Relaxed surfaces of ThHf2N3 (P-3m1)

Miller indices refer to the conventional cell with roughly a = 3.3 Å, c = 8.2 Å. A slab's termination, or an adsorbate's site, needn't be the most stable one. Unless it was free, the lattice is the bulk crystal's, which may come from another functional.

A (10-12) slab (10 Hf, 15 N and 5 Th atoms), relaxed in r2SCAN:
30
Lattice="3.2795 0 0 0 10.2499 0 0 0 25.4956" pbc="T T F"
N 1.64 5.042 7.794
Th 0 7.078 7.939
N 1.64 1.943 8.09
Hf 0 3.619 8.093
N 1.64 9.15 8.186
Hf 0 0.372 8.273
N 0 3.538 10.182
N 0 0.406 10.387
Hf 1.64 2.059 10.395
Th 1.64 5.556 10.37
Hf 1.64 8.971 10.427
N 0 7.546 10.544
N 1.64 1.924 12.588
Hf 0 0.458 12.695
Th 0 3.954 12.748
N 1.64 9.079 12.748
Hf 0 7.451 12.801
N 1.64 5.985 12.908
N 0 0.362 14.952
Th 1.64 2.353 15.126
Hf 1.64 5.85 15.101
N 0 7.503 15.109
Hf 1.64 9.187 15.069
N 0 4.37 15.313
Hf 0 7.537 17.223
N 1.64 9.008 17.31
Hf 0 4.289 17.403
N 1.64 5.965 17.405
Th 0 0.831 17.556
N 1.64 2.867 17.702
